Relaxed structures from a DFT study of the gas-phase reaction HfCpCl3 + Si(OH)2(OSiH3)2 → Hf(OSi(OH)(OSiH3)2)Cl3 + CpH; second reactant: a molecular model of a geminal silanol, surface modeled: silica

They can include metastable forms and fragments. Learned potentials proposed many of the starting structures.

The reactants' complex (5 C, 3 Cl, 13 H, 1 Hf, 4 O and 3 Si atoms, singlet), relaxed in ωB97X-D3(BJ):
29
pbc="F F F"
Hf -1.168 1.135 1.421
C -3.571 0.871 0.9
H -4.259 0.788 1.739
C -3.14 2.079 0.292
H -3.433 3.085 0.589
C -2.218 1.748 -0.734
H -1.686 2.459 -1.365
C -2.072 0.338 -0.754
H -1.404 -0.228 -1.402
C -2.908 -0.204 0.256
H -2.998 -1.259 0.513
Cl -0.392 -1.069 2.142
Cl -1.997 1.572 3.595
Cl -0.143 3.338 1.334
O 0.77 0.88 0.221
H 1.143 1.773 0.144
Si 1.779 -0.397 -0.193
O 2.617 -0.951 1.078
H 2.095 -1.25 1.835
O 0.841 -1.49 -0.906
Si 0.217 -2.995 -0.643
H 0.53 -3.816 -1.838
H -1.254 -2.888 -0.497
H 0.821 -3.61 0.561
O 2.833 0.247 -1.227
Si 4.408 0.008 -1.663
H 4.671 -1.445 -1.806
H 5.305 0.586 -0.634
H 4.614 0.694 -2.96
